Relaxed surfaces of Zr2CO (Fd-3m)

Miller indices refer to the conventional cell with roughly a = 9.3 Å. A slab's termination, or an adsorbate's site, needn't be the most stable one. Unless it was free, the lattice is the bulk crystal's, which may come from another functional.

A (100) slab with H added as an adsorbate (C8HO8Zr16), relaxed in RPBE with the first 16 atoms held:
33
Lattice="6.6501 0 0 0 6.6501 0 0 0 22.1933" pbc="T T F"
C 3.347 0 6.249
C 6.628 0 6.249
O 3.388 3.325 6.304
O 6.587 3.325 6.304
Zr 1.663 1.568 6.445
Zr 1.663 5.082 6.445
Zr 4.988 1.536 6.45
Zr 4.988 5.114 6.45
Zr 0.091 0 8.638
Zr 3.234 0 8.638
O 4.988 1.703 8.6
O 4.988 4.947 8.6
C 1.663 1.663 8.675
Zr 0.103 3.325 8.739
Zr 3.222 3.325 8.739
C 1.663 4.987 8.675
Zr 1.686 1.757 10.966
C 0.01 3.325 11.025
C 3.329 3.325 11.025
Zr 1.686 4.893 10.966
O 0.031 0 11.132
O 3.294 0 11.097
Zr 4.982 1.748 11.058
Zr 4.982 4.902 11.058
Zr 6.588 3.325 13.228
Zr 6.563 0 13.283
O 1.668 1.624 13.289
Zr 3.444 3.325 13.257
O 1.668 5.026 13.289
C 5.017 1.634 13.42
C 5.017 5.016 13.42
Zr 3.453 0 13.515
H 2.928 0 15.367

A (100) slab with H added as an adsorbate (C8HO8Zr16), relaxed in RPBE with the first 16 atoms held:
33
Lattice="6.6501 0 0 0 6.6501 0 0 0 22.1933" pbc="T T F"
C 3.347 0 6.249
C 6.628 0 6.249
O 3.388 3.325 6.304
O 6.587 3.325 6.304
Zr 1.663 1.568 6.445
Zr 1.663 5.082 6.445
Zr 4.988 1.536 6.45
Zr 4.988 5.114 6.45
Zr 0.091 0 8.638
Zr 3.234 0 8.638
O 4.988 1.703 8.6
O 4.988 4.947 8.6
C 1.663 1.663 8.675
Zr 0.103 3.325 8.739
Zr 3.222 3.325 8.739
C 1.663 4.987 8.675
Zr 1.663 1.767 10.961
Zr 1.663 4.883 10.962
O 3.35 0 11.066
O 6.626 0 11.066
Zr 4.988 1.78 11.065
C 0.013 3.325 11.066
C 3.313 3.325 11.066
Zr 4.988 4.87 11.065
Zr 3.446 0 13.223
Zr 6.53 0 13.223
O 1.663 1.399 13.173
O 1.664 5.25 13.174
C 4.988 1.659 13.447
Zr 3.372 3.325 13.351
Zr 6.605 3.325 13.351
C 4.988 4.991 13.447
H 1.664 3.324 14.756
